Relaxed structures from a DFT study of B on Si's site next to C on Si's site in Si3N4 (P63/m)

They can include metastable forms and reference structures, such as a clean host or a free molecule. Learned potentials proposed many of the starting structures, and made any amorphous part.

A periodic cell (BCN96Si70, charge +1, net moment 2 μB), relaxed in HSE06:
168
Lattice="0 -13.1593 0 11.3963 -6.5797 0 -3.7988 6.5797 11.6104" pbc="T T T"
N 8.62 -15.355 0.721
Si 5.393 -14.68 0.732
Si 10.018 -14.328 0.697
N 5.216 -12.948 0.738
N 1.384 -11.183 0.732
N 8.969 -11.193 0.718
Si -0.211 -10.496 0.727
Si 7.394 -10.478 0.74
N 0.005 -8.781 0.708
N 4.798 -8.764 0.719
Si 1.586 -8.092 0.706
N 1.4 -6.371 0.721
N 8.98 -6.372 0.735
Si 3.581 -3.91 0.732
N 1.008 -2.163 0.746
N 3.802 -2.196 0.731
Si 2.418 -1.152 0.736
Si 9.2 -8.081 0.816
Si 6.174 -7.756 0.829
N 5.167 -4.64 0.758
N 7.585 -8.752 0.885
N 10.379 -17.58 2.179
Si 7.817 -15.865 2.174
N 6.235 -15.145 2.178
N 9.998 -13.386 2.154
N 2.413 -13.345 2.182
Si 5.181 -12.005 2.188
Si 9.824 -11.667 2.154
Si 2.215 -11.627 2.185
N 6.578 -10.962 2.194
N 3.818 -10.934 2.22
Si 4 -9.23 2.154
N 2.433 -8.525 2.174
Si 8.997 -5.478 2.211
Si 1.366 -5.415 2.172
Si 5.988 -5.031 2.226
N -0.01 -4.369 2.177
N 2.769 -4.4 2.179
N 7.598 -4.437 2.196
Si 0.194 -2.642 2.209
N 10.038 -8.46 2.286
N 5.962 -6.84 2.411
N 8.619 -15.363 3.629
Si 5.406 -14.689 3.635
Si 10.012 -14.326 3.619
N 5.229 -12.957 3.632
N 8.976 -11.305 3.621
N 1.383 -11.179 3.635
Si 7.437 -10.589 3.626
Si -0.211 -10.496 3.628
N 8.042 -8.889 3.629
N 0 -8.78 3.619
N 4.865 -8.573 3.623
Si 1.573 -8.085 3.62
B 9.375 -7.985 3.628
C 5.605 -7.418 3.625
N 9.033 -6.471 3.626
N 1.393 -6.365 3.625
N 5.147 -4.53 3.627
Si 3.547 -3.865 3.629
N 1.06 -2.179 3.632
N 3.804 -2.166 3.636
Si 2.43 -1.129 3.639
N 5.961 -6.84 4.839
N 3.818 -10.936 5.042
Si 8.995 -5.479 5.042
Si 5.987 -5.032 5.028
N -1.357 -1.879 4.972
Si 5.182 -12.007 5.076
Si 2.215 -11.628 5.086
N 6.578 -10.963 5.06
Si 4.001 -9.232 5.091
N 2.434 -8.525 5.064
N -1.4 -6.805 5.082
Si 1.367 -5.414 5.079
Si -1.572 -5.086 5.088
N -0.009 -4.368 5.078
N 2.769 -4.398 5.079
N 7.596 -4.438 5.055
Si 7.815 -2.706 5.085
Si 0.195 -2.64 5.055
N 6.234 -1.987 5.092
N 2.414 -0.187 5.099
N -1.018 2.157 5.075
N 7.586 -8.752 6.371
Si 9.2 -8.08 6.44
Si 6.174 -7.756 6.421
N 8.616 -15.356 6.538
N 5.218 -12.949 6.526
N 1.385 -11.188 6.541
N 8.97 -11.188 6.523
Si -0.211 -10.498 6.528
Si 7.393 -10.478 6.513
N 0.004 -8.783 6.522
N 4.802 -8.767 6.524
Si 1.585 -8.092 6.529
Si -1.381 -7.75 6.534
N 1.403 -6.369 6.53
N 8.975 -6.373 6.517
N 5.165 -4.641 6.495
Si 3.581 -3.908 6.526
N 1.01 -2.158 6.52
N 3.802 -2.195 6.547
Si 5.395 -1.521 6.544
Si 2.42 -1.15 6.55
N 6.183 -6.8 7.886
N -1.394 -1.97 7.926
Si 5.184 -12.006 7.984
N 3.799 -10.971 7.976
N 6.58 -10.969 7.964
Si 3.997 -9.26 7.986
N 2.422 -8.545 7.978
N -1.414 -6.791 7.981
Si 1.377 -5.421 7.985
Si -1.591 -5.064 7.982
Si 6.006 -5.071 7.951
N -0.003 -4.382 7.984
N 2.78 -4.401 7.983
N 7.589 -4.39 7.973
Si 0.2 -2.663 7.963
Si 7.801 -2.676 7.997
N 6.216 -1.97 8.006
N 2.4 -0.212 8.018
Si -2.426 1.153 7.967
Si 2.209 1.51 7.999
N -1.015 2.162 7.98
Si 7.387 -10.489 9.426
N -0.003 -8.777 9.431
N 4.814 -8.752 9.42
N 7.594 -8.773 9.379
Si 1.585 -8.096 9.435
Si -1.387 -7.738 9.439
Si 6.216 -7.734 9.378
N 1.413 -6.37 9.439
N -2.427 -4.614 9.434
N 5.167 -4.63 9.409
Si 3.589 -3.909 9.436
N 1.005 -2.163 9.429
Si -2.213 -1.516 9.393
N -2.401 0.205 9.419
N 5.212 0.208 9.44
Si -0.211 2.665 9.436
N 3.797 -2.194 9.488
Si 5.389 -1.517 9.471
Si 2.416 -1.156 9.482
N 1.374 1.952 9.456
N -2.795 4.408 9.451
N 6.186 -6.794 10.848
Si 5.176 -12.005 10.895
N 3.794 -10.968 10.887
N 6.582 -10.99 10.882
Si 4.008 -9.253 10.878
N 2.425 -8.547 10.886
N -1.405 -6.787 10.89
Si 1.384 -5.422 10.892
Si -1.592 -5.066 10.887
Si 6.006 -5.067 10.866
N -0.001 -4.389 10.895
N 2.781 -4.386 10.899
N 7.592 -4.386 10.882
Si 0.194 -2.676 10.864
Si 7.796 -2.668 10.91
N -1.382 -1.964 10.86
N 6.202 -1.974 10.942
Si -2.425 1.154 10.875
Si 2.21 1.509 10.912
N -1.018 2.168 10.888
N 2.388 -0.221 10.975

A periodic cell (BCN96Si70, net moment 1 μB), relaxed in HSE06:
168
Lattice="0 -13.1593 0 11.3963 -6.5797 0 -3.7988 6.5797 11.6104" pbc="T T T"
N 8.622 -15.354 0.711
Si 5.391 -14.646 0.732
Si 2.429 -14.279 0.742
Si 10.029 -14.328 0.693
N 5.182 -12.923 0.742
N 1.381 -11.176 0.728
N 8.978 -11.187 0.714
Si -0.204 -10.484 0.723
Si 7.387 -10.49 0.748
N 0.017 -8.774 0.713
Si 1.629 -8.117 0.748
Si 9.171 -8.093 0.747
N 1.421 -6.383 0.732
N 8.989 -6.372 0.731
Si 3.58 -3.89 0.736
N 1.031 -2.158 0.735
N 3.804 -2.176 0.734
N 4.718 -8.798 0.839
N 5.159 -4.625 0.76
N 7.562 -8.756 0.868
Si 6.092 -7.798 0.884
N 9.999 -13.386 2.148
B 3.937 -9.229 2.114
N 10.375 -17.562 2.174
Si 7.805 -15.847 2.166
N 6.234 -15.113 2.174
N 2.422 -13.297 2.185
Si 5.138 -11.923 2.182
Si 9.821 -11.665 2.162
Si 2.26 -11.542 2.189
N 6.606 -11.011 2.186
N 3.825 -10.795 2.216
N 2.499 -8.591 2.171
N 10.049 -8.533 2.174
Si 1.385 -5.43 2.177
Si 8.983 -5.429 2.183
Si 5.968 -5.049 2.226
N 0.007 -4.387 2.177
N 2.765 -4.378 2.183
N 7.575 -4.419 2.181
Si 0.23 -2.671 2.184
N 5.933 -6.833 2.404
N 8.621 -15.362 3.623
Si 5.39 -14.649 3.62
Si 10.024 -14.326 3.612
N 5.182 -12.928 3.614
N 8.989 -11.288 3.622
N 1.374 -11.177 3.643
Si 7.428 -10.553 3.622
Si -0.209 -10.485 3.628
N 7.692 -8.854 3.64
N 0.013 -8.775 3.608
N 4.76 -8.546 3.56
Si 1.623 -8.122 3.589
Si 9.233 -8.092 3.634
C 5.536 -7.455 3.6
N 1.425 -6.386 3.62
N 9.022 -6.376 3.629
N 5.143 -4.516 3.627
Si 3.549 -3.849 3.63
N 1.036 -2.156 3.636
N 3.791 -2.147 3.633
Si 2.421 -1.099 3.637
N 5.918 -6.848 4.841
Si 3.995 -9.23 5.028
Si 5.961 -5.061 5.025
Si 5.17 -11.999 5.069
Si 2.21 -11.621 5.091
N 6.582 -10.997 5.065
N 3.806 -10.94 5.05
N 2.418 -8.547 5.069
N -1.396 -6.808 5.078
Si 1.384 -5.437 5.071
Si 8.98 -5.43 5.074
Si -1.572 -5.086 5.076
N 0.01 -4.39 5.079
N 2.766 -4.388 5.079
N 7.569 -4.425 5.07
Si 0.238 -2.674 5.094
Si 7.798 -2.692 5.074
N 6.228 -1.954 5.074
N -1.334 -1.948 5.091
N 2.392 -0.186 5.115
N -1.023 2.176 5.084
N 7.586 -8.757 6.394
Si 6.158 -7.763 6.392
N 8.609 -15.355 6.529
N 5.198 -12.948 6.524
N 8.975 -11.189 6.521
Si -0.211 -10.494 6.539
Si 7.389 -10.49 6.503
N -0.001 -8.782 6.532
N 4.794 -8.784 6.495
Si 1.585 -8.101 6.522
Si 9.195 -8.092 6.52
Si -1.384 -7.75 6.529
N 1.414 -6.375 6.53
N 8.984 -6.373 6.527
N 5.16 -4.635 6.499
Si 3.579 -3.904 6.529
N 3.804 -2.192 6.546
Si 5.391 -1.512 6.529
N 1.375 -11.194 6.554
N 1.029 -2.175 6.56
Si 2.424 -1.147 6.568
N 6.175 -6.807 7.873
Si 6.001 -5.078 7.948
Si 5.177 -12.004 7.977
N 3.792 -10.975 7.979
N 6.578 -10.974 7.962
Si 3.996 -9.263 7.962
N 2.42 -8.55 7.976
N -1.415 -6.792 7.978
Si 1.378 -5.425 7.983
Si -1.593 -5.065 7.98
N -0.003 -4.387 7.987
N 2.78 -4.401 7.985
N 7.587 -4.393 7.978
Si 0.211 -2.671 8.013
Si 7.8 -2.678 7.987
N -1.382 -1.969 7.979
N 6.218 -1.967 7.986
N 2.39 -0.218 8.042
Si -2.426 1.152 7.986
Si 2.204 1.505 8.011
N -1.019 2.165 7.991
Si 7.384 -10.488 9.422
N -0.001 -8.776 9.434
N 4.809 -8.758 9.407
N 7.591 -8.773 9.384
Si 1.588 -8.094 9.433
Si -1.385 -7.736 9.437
Si 6.21 -7.736 9.369
N 1.411 -6.37 9.437
N -2.433 -4.615 9.429
N 5.17 -4.63 9.408
Si 3.589 -3.911 9.44
Si -2.213 -1.519 9.436
Si 5.386 -1.516 9.444
N -2.399 0.205 9.436
N 5.209 0.209 9.434
Si -0.211 2.666 9.446
N -2.792 4.406 9.439
N 1.006 -2.179 9.484
N 3.798 -2.194 9.484
Si 2.405 -1.164 9.514
N 1.369 1.946 9.467
N 6.187 -6.795 10.84
Si 5.174 -12.003 10.887
N 3.785 -10.975 10.885
N 6.578 -10.984 10.88
Si 4.003 -9.256 10.871
N 2.427 -8.531 10.888
N -1.414 -6.782 10.883
Si 1.374 -5.417 10.892
Si -1.596 -5.059 10.887
Si 6.009 -5.067 10.867
N -0.009 -4.393 10.887
N 2.783 -4.396 10.897
N 7.598 -4.386 10.889
Si 7.806 -2.667 10.901
N -1.384 -1.975 10.881
N 6.207 -1.973 10.903
Si -2.419 1.149 10.894
Si 2.199 1.489 10.927
N -1.022 2.179 10.896
Si 0.193 -2.681 10.951
N 2.356 -0.243 11.01

A periodic cell (BCN96Si70, charge -1), relaxed in HSE06:
168
Lattice="0 -13.1593 0 11.3963 -6.5797 0 -3.7988 6.5797 11.6104" pbc="T T T"
N 8.615 -15.361 0.722
Si 5.388 -14.682 0.723
Si 10.003 -14.309 0.715
N 5.196 -12.956 0.725
N 1.379 -11.177 0.735
N 8.936 -11.157 0.703
Si -0.211 -10.476 0.731
Si 7.341 -10.419 0.715
N 0.007 -8.757 0.735
N 4.922 -8.715 0.729
N 7.502 -8.717 0.745
Si 1.61 -8.086 0.738
Si 9.1 -8.098 0.731
N 1.384 -6.363 0.731
N 9.041 -6.369 0.729
Si 3.601 -3.936 0.742
N 3.799 -2.209 0.728
N 0.992 -2.142 0.742
Si 2.422 -1.152 0.739
B 6.22 -7.818 0.807
N 5.158 -4.697 0.77
N 10.374 -17.551 2.182
Si 7.789 -15.884 2.169
N 6.225 -15.132 2.173
N 2.413 -13.343 2.188
N 9.943 -13.342 2.167
Si 5.17 -11.995 2.174
Si 2.231 -11.605 2.189
Si 9.755 -11.602 2.167
N 6.562 -10.977 2.169
N 3.818 -10.914 2.196
Si 4.114 -9.182 2.162
N 9.948 -8.56 2.189
N 2.478 -8.515 2.182
Si 1.344 -5.405 2.176
Si 8.978 -5.433 2.176
Si 5.994 -5.241 2.202
N -0.036 -4.363 2.181
N 2.752 -4.396 2.179
N 7.564 -4.444 2.177
Si 0.161 -2.639 2.187
N 6.184 -6.978 2.278
N 8.614 -15.369 3.62
Si 5.387 -14.682 3.623
Si 10 -14.311 3.611
N 5.201 -12.956 3.625
N 1.377 -11.178 3.642
N 8.921 -11.113 3.625
Si -0.211 -10.476 3.633
Si 7.309 -10.407 3.62
N 0.005 -8.757 3.619
N 4.978 -8.682 3.616
N 7.433 -8.662 3.623
Si 1.605 -8.082 3.615
Si 9.091 -8.077 3.626
C 6.206 -7.773 3.557
N 1.377 -6.361 3.623
N 9.037 -6.36 3.633
N 5.148 -4.656 3.605
Si 3.584 -3.917 3.619
N 3.793 -2.198 3.632
N 0.991 -2.135 3.631
Si 2.419 -1.141 3.643
N 6.19 -6.907 4.869
Si 4.074 -9.212 5.039
Si 6.002 -5.158 5.005
Si 5.172 -12.004 5.076
Si 2.223 -11.623 5.094
N 6.566 -10.978 5.084
N 3.813 -10.934 5.055
N 2.466 -8.522 5.056
N -1.439 -6.772 5.061
Si 1.356 -5.414 5.072
Si 8.984 -5.429 5.08
Si -1.621 -5.037 5.063
N -0.022 -4.37 5.075
N 2.764 -4.403 5.069
N 7.58 -4.423 5.076
Si 7.8 -2.703 5.075
Si 0.182 -2.649 5.078
N -1.422 -1.976 5.065
N 6.225 -1.975 5.076
N 2.41 -0.195 5.108
N -1.015 2.182 5.09
Si 6.234 -7.76 6.425
N 8.618 -15.347 6.525
N 5.204 -12.957 6.528
N 8.964 -11.2 6.536
Si -0.201 -10.485 6.541
Si 7.383 -10.497 6.532
N 0.01 -8.767 6.512
N 4.828 -8.754 6.517
N 7.607 -8.79 6.522
Si 1.607 -8.094 6.51
Si 9.187 -8.104 6.537
Si -1.382 -7.731 6.516
N 1.396 -6.372 6.519
N 9.01 -6.379 6.534
N 5.17 -4.693 6.475
Si 3.599 -3.936 6.51
N 1.002 -2.155 6.533
N 3.805 -2.215 6.534
Si 5.39 -1.525 6.528
N 1.384 -11.193 6.556
Si 2.427 -1.158 6.569
N 6.211 -6.807 7.91
Si 6.014 -5.087 7.944
Si 5.178 -12.013 7.987
N 3.801 -10.97 7.978
N 6.581 -10.991 7.986
Si 4.016 -9.256 7.966
N 2.433 -8.544 7.969
N -1.407 -6.792 7.979
Si 1.378 -5.428 7.976
Si -1.587 -5.064 7.984
N 0.002 -4.385 7.984
N 2.787 -4.421 7.965
N 7.599 -4.391 7.975
Si 0.22 -2.665 8
Si 7.81 -2.676 7.985
N -1.369 -1.967 7.991
N 6.225 -1.975 7.98
N 2.412 -0.224 8.04
Si -2.415 1.151 7.985
Si 2.215 1.495 8.017
N -1.009 2.17 7.993
Si 7.39 -10.488 9.438
N 0.006 -8.787 9.429
N 4.82 -8.76 9.42
N 7.607 -8.772 9.434
Si 1.593 -8.102 9.427
Si -1.375 -7.74 9.438
Si 6.222 -7.735 9.396
N 1.4 -6.378 9.428
N -2.42 -4.613 9.438
N 5.172 -4.635 9.397
Si 3.59 -3.918 9.421
N 1.029 -2.175 9.447
N 3.808 -2.212 9.435
Si -2.195 -1.519 9.45
Si 5.385 -1.529 9.439
N -2.394 0.207 9.439
N 5.218 0.198 9.435
N -2.791 4.413 9.444
Si 2.436 -1.161 9.545
N 1.379 1.917 9.479
Si -0.193 2.65 9.453
Si 5.178 -12.014 10.893
N 3.787 -10.989 10.885
N 6.58 -10.979 10.887
Si 4.006 -9.276 10.875
N 2.428 -8.549 10.88
N -1.396 -6.782 10.89
N 6.174 -6.784 10.862
Si 1.377 -5.423 10.883
Si 5.989 -5.053 10.873
Si -1.577 -5.049 10.895
N 0.009 -4.369 10.904
N 2.778 -4.413 10.868
N 7.586 -4.378 10.886
Si 7.786 -2.658 10.9
Si 0.265 -2.641 10.929
N -1.348 -1.954 10.902
N 6.194 -1.978 10.901
Si -2.43 1.162 10.89
Si 2.213 1.412 10.947
N -1.022 2.172 10.897
N 2.417 -0.292 11.046

A periodic cell (BCN96Si70, charge +1, net moment 2 μB), relaxed in DD-r2SCAN (24.8% exact exchange):
168
Lattice="0 -13.1054 0 11.3496 -6.5527 0 -3.7832 6.5527 11.5686" pbc="T T T"
N 8.582 -15.289 0.718
Si 5.369 -14.614 0.728
Si 9.974 -14.266 0.695
N 5.191 -12.89 0.734
N 1.378 -11.135 0.729
N 8.932 -11.145 0.715
Si -0.209 -10.449 0.724
Si 7.364 -10.433 0.736
N 0.003 -8.741 0.706
N 4.777 -8.726 0.717
Si 1.577 -8.052 0.704
N 1.393 -6.339 0.718
N 8.941 -6.34 0.732
Si 3.567 -3.892 0.729
N 1.002 -2.153 0.743
N 3.785 -2.184 0.728
Si 2.405 -1.146 0.733
Si 9.16 -8.042 0.813
Si 6.147 -7.725 0.824
N 5.147 -4.619 0.755
N 7.553 -8.714 0.882
N 9.954 -13.327 2.147
Si 9.784 -11.615 2.147
Si 3.98 -9.19 2.145
N 10.336 -17.502 2.171
Si 7.781 -15.794 2.166
N 6.206 -15.077 2.17
N 2.401 -13.29 2.174
Si 5.157 -11.953 2.178
Si 2.204 -11.579 2.177
N 3.8 -10.886 2.211
N 6.55 -10.917 2.184
N 2.421 -8.485 2.167
Si 1.361 -5.387 2.164
Si 8.959 -5.449 2.201
Si 5.963 -5.008 2.217
N 2.759 -4.378 2.171
N 7.564 -4.414 2.188
N -0.01 -4.347 2.169
Si 0.19 -2.626 2.2
N 9.995 -8.421 2.275
N 5.939 -6.81 2.401
N 8.581 -15.296 3.616
Si 5.38 -14.623 3.622
Si 9.969 -14.264 3.606
N 5.204 -12.898 3.618
N 8.94 -11.246 3.608
N 1.377 -11.131 3.622
Si 7.399 -10.554 3.613
Si -0.21 -10.449 3.615
N 7.989 -8.846 3.616
N -0.002 -8.74 3.606
N 4.845 -8.54 3.61
Si 1.565 -8.046 3.607
B 9.341 -7.94 3.615
C 5.582 -7.387 3.612
N 8.994 -6.434 3.613
N 1.386 -6.333 3.612
N 5.127 -4.511 3.614
Si 3.535 -3.847 3.616
N 1.052 -2.167 3.619
N 3.787 -2.155 3.623
Si 2.417 -1.124 3.626
N 5.939 -6.811 4.824
N 3.8 -10.888 5.025
N 6.55 -10.918 5.044
N 2.422 -8.485 5.046
Si 8.958 -5.449 5.026
Si 5.962 -5.009 5.01
N 7.563 -4.414 5.038
Si 0.19 -2.625 5.037
N -1.354 -1.868 4.956
Si 5.157 -11.954 5.059
Si 2.204 -11.58 5.067
Si 3.981 -9.191 5.074
N -1.396 -6.774 5.063
Si 1.362 -5.386 5.061
Si -1.566 -5.061 5.069
N 2.759 -4.375 5.06
N -0.01 -4.346 5.06
Si 7.779 -2.69 5.067
N 6.204 -1.973 5.074
N 2.403 -0.185 5.08
N -1.014 2.154 5.057
N 7.554 -8.714 6.348
Si 9.16 -8.041 6.417
Si 6.148 -7.725 6.399
N 8.577 -15.29 6.514
N 5.193 -12.892 6.504
N 1.379 -11.14 6.517
N 8.934 -11.139 6.499
Si -0.209 -10.452 6.505
Si 7.364 -10.433 6.49
N 0.003 -8.743 6.499
N 4.78 -8.73 6.5
Si 1.576 -8.052 6.505
Si -1.378 -7.716 6.51
N 1.395 -6.337 6.506
N 8.936 -6.341 6.494
N 5.145 -4.62 6.472
Si 3.567 -3.89 6.503
N 3.786 -2.183 6.523
N 1.003 -2.148 6.497
Si 5.37 -1.51 6.521
Si 2.408 -1.145 6.526
N 3.782 -10.923 7.948
N 6.554 -10.92 7.936
N 2.409 -8.506 7.949
N 6.157 -6.772 7.858
Si 5.981 -5.05 7.923
N 7.556 -4.368 7.945
Si 0.196 -2.648 7.935
N -1.391 -1.957 7.898
Si -2.416 1.154 7.939
Si 5.162 -11.951 7.956
Si 3.977 -9.218 7.957
N -1.409 -6.761 7.952
Si 1.371 -5.394 7.956
Si -1.585 -5.042 7.954
N -0.005 -4.36 7.955
N 2.769 -4.379 7.954
Si 7.766 -2.661 7.968
N 6.188 -1.958 7.977
N 2.389 -0.21 7.988
Si 2.199 1.505 7.97
N -1.011 2.158 7.952
N 7.562 -8.734 9.346
Si 6.187 -7.701 9.345
Si 7.358 -10.443 9.393
N -0.004 -8.738 9.397
N 4.791 -8.714 9.386
Si 1.576 -8.057 9.4
Si -1.384 -7.705 9.405
N 1.406 -6.338 9.405
N -2.417 -4.592 9.4
N 5.146 -4.609 9.376
Si 3.576 -3.89 9.402
N 0.998 -2.152 9.395
Si -2.206 -1.504 9.359
Si 5.365 -1.505 9.437
Si 2.404 -1.15 9.447
N -2.392 0.21 9.386
N 5.189 0.213 9.407
N 1.369 1.946 9.422
Si -0.209 2.657 9.402
N -2.786 4.392 9.416
N 3.781 -2.182 9.453
N 3.777 -10.919 10.848
N 6.555 -10.939 10.843
Si 3.988 -9.211 10.839
N 2.412 -8.508 10.846
N 6.16 -6.765 10.809
Si -1.586 -5.045 10.848
Si 5.981 -5.045 10.827
N 7.559 -4.365 10.843
Si 0.189 -2.661 10.825
N -1.38 -1.952 10.821
Si -2.414 1.154 10.836
N -1.013 2.164 10.849
Si 5.155 -11.95 10.855
N -1.401 -6.758 10.851
Si 1.377 -5.395 10.852
N -0.003 -4.367 10.856
N 2.77 -4.364 10.86
Si 7.761 -2.653 10.87
N 6.174 -1.961 10.902
N 2.378 -0.219 10.935
Si 2.2 1.503 10.873

A periodic cell (BCN96Si70, net moment 1 μB), relaxed in DD-r2SCAN (24.8% exact exchange):
168
Lattice="0 -13.1054 0 11.3496 -6.5527 0 -3.7832 6.5527 11.5686" pbc="T T T"
N 8.584 -15.29 0.709
Si 5.367 -14.583 0.729
Si 9.986 -14.27 0.691
N 5.161 -12.868 0.738
N 1.375 -11.132 0.725
N 8.941 -11.142 0.711
Si -0.202 -10.441 0.72
Si 7.358 -10.446 0.744
N 0.016 -8.738 0.71
Si 1.619 -8.08 0.744
Si 9.131 -8.057 0.744
N 1.413 -6.353 0.729
N 8.95 -6.343 0.728
Si 3.568 -3.874 0.733
N 1.023 -2.15 0.732
N 3.787 -2.167 0.731
Si 2.415 -1.118 0.739
N 4.699 -8.763 0.831
N 5.14 -4.606 0.757
N 7.531 -8.72 0.861
Si 6.068 -7.768 0.88
N 9.957 -13.332 2.141
B 3.915 -9.197 2.098
N 10.333 -17.488 2.166
Si 7.77 -15.779 2.158
N 6.205 -15.049 2.167
N 2.409 -13.247 2.177
Si 5.119 -11.873 2.173
Si 9.78 -11.618 2.154
Si 2.248 -11.5 2.18
N 6.578 -10.962 2.177
N 3.806 -10.757 2.205
N 2.485 -8.552 2.162
N 10.004 -8.496 2.166
Si 1.38 -5.405 2.169
Si 8.946 -5.403 2.174
Si 5.944 -5.029 2.218
N 0.006 -4.369 2.169
N 2.755 -4.359 2.175
N 7.543 -4.399 2.173
Si 0.225 -2.659 2.176
N 5.912 -6.805 2.394
N 8.583 -15.298 3.609
Si 5.366 -14.586 3.607
Si 9.982 -14.269 3.599
N 5.161 -12.871 3.602
N 8.952 -11.241 3.609
N 1.369 -11.132 3.63
Si 7.396 -10.513 3.61
Si -0.207 -10.442 3.615
N 7.664 -8.819 3.627
N 0.013 -8.739 3.596
N 4.746 -8.512 3.555
Si 1.616 -8.085 3.576
Si 9.197 -8.052 3.621
C 5.516 -7.425 3.59
N 1.418 -6.357 3.607
N 8.983 -6.345 3.616
N 5.124 -4.499 3.614
Si 3.537 -3.834 3.617
N 1.027 -2.148 3.623
N 3.774 -2.139 3.62
Si 2.408 -1.097 3.624
N 5.9 -6.818 4.829
N 3.79 -10.894 5.032
N 6.556 -10.95 5.048
Si 3.978 -9.19 5.012
Si 5.938 -5.039 5.008
Si 5.15 -11.947 5.051
Si 2.202 -11.575 5.073
N 2.407 -8.509 5.051
N -1.39 -6.782 5.06
Si 1.379 -5.411 5.053
Si 8.943 -5.404 5.056
Si -1.566 -5.067 5.058
N 0.008 -4.371 5.06
N 2.757 -4.368 5.06
N 7.538 -4.403 5.052
Si 0.233 -2.661 5.076
Si 7.763 -2.678 5.056
N -1.333 -1.938 5.073
N 6.199 -1.944 5.055
N 2.382 -0.186 5.096
N -1.018 2.169 5.066
N 7.555 -8.721 6.375
Si 6.133 -7.732 6.372
N 8.571 -15.291 6.505
N 5.176 -12.892 6.501
N 1.371 -11.148 6.529
N 8.939 -11.144 6.497
Si -0.208 -10.45 6.516
Si 7.361 -10.446 6.481
N -0.002 -8.745 6.508
N 4.773 -8.747 6.473
Si 1.578 -8.064 6.498
Si 9.154 -8.055 6.497
Si -1.38 -7.719 6.505
N 1.407 -6.346 6.506
N 8.946 -6.344 6.504
N 5.14 -4.614 6.476
Si 3.566 -3.888 6.506
N 1.022 -2.167 6.535
N 3.787 -2.182 6.522
Si 5.367 -1.503 6.506
Si 2.411 -1.144 6.544
N 6.15 -6.78 7.847
Si 5.157 -11.952 7.948
N 6.552 -10.928 7.934
Si 3.976 -9.224 7.934
N 2.407 -8.513 7.947
N -1.41 -6.766 7.949
Si 5.976 -5.058 7.92
N 7.555 -4.374 7.949
N 3.776 -10.929 7.951
Si 1.373 -5.4 7.954
Si -1.586 -5.046 7.952
N -0.004 -4.368 7.958
N 2.769 -4.381 7.956
Si 0.207 -2.658 7.983
Si 7.765 -2.665 7.958
N -1.38 -1.958 7.95
N 6.19 -1.957 7.957
N 2.38 -0.218 8.012
Si -2.416 1.151 7.957
Si 2.195 1.498 7.981
N -1.014 2.159 7.962
Si 6.182 -7.706 9.336
Si 7.355 -10.445 9.388
N -0.002 -8.739 9.4
N 4.787 -8.722 9.374
N 7.559 -8.736 9.352
Si 1.58 -8.057 9.399
Si -1.381 -7.705 9.403
N 1.404 -6.341 9.402
N -2.422 -4.597 9.395
N 5.15 -4.611 9.375
Si 3.575 -3.895 9.406
N 0.999 -2.171 9.448
N 3.781 -2.185 9.447
Si -2.206 -1.51 9.402
Si 5.362 -1.507 9.409
N -2.391 0.207 9.402
N 5.186 0.211 9.399
N 1.364 1.938 9.433
Si -0.208 2.656 9.411
N -2.783 4.388 9.405
Si 2.393 -1.16 9.479
Si 5.153 -11.951 10.848
N 3.769 -10.929 10.845
N 6.552 -10.937 10.84
Si 3.983 -9.216 10.832
N 2.414 -8.495 10.848
N -1.409 -6.756 10.843
N 6.161 -6.768 10.802
Si -1.589 -5.04 10.847
Si 5.984 -5.048 10.828
N -0.01 -4.375 10.846
N 7.566 -4.367 10.85
N -1.382 -1.965 10.841
Si 1.369 -5.392 10.852
N 2.773 -4.376 10.857
Si 0.188 -2.669 10.909
Si 7.77 -2.655 10.861
N 6.179 -1.963 10.864
Si -2.409 1.147 10.855
Si 2.189 1.481 10.888
N -1.016 2.172 10.857
N 2.346 -0.243 10.97
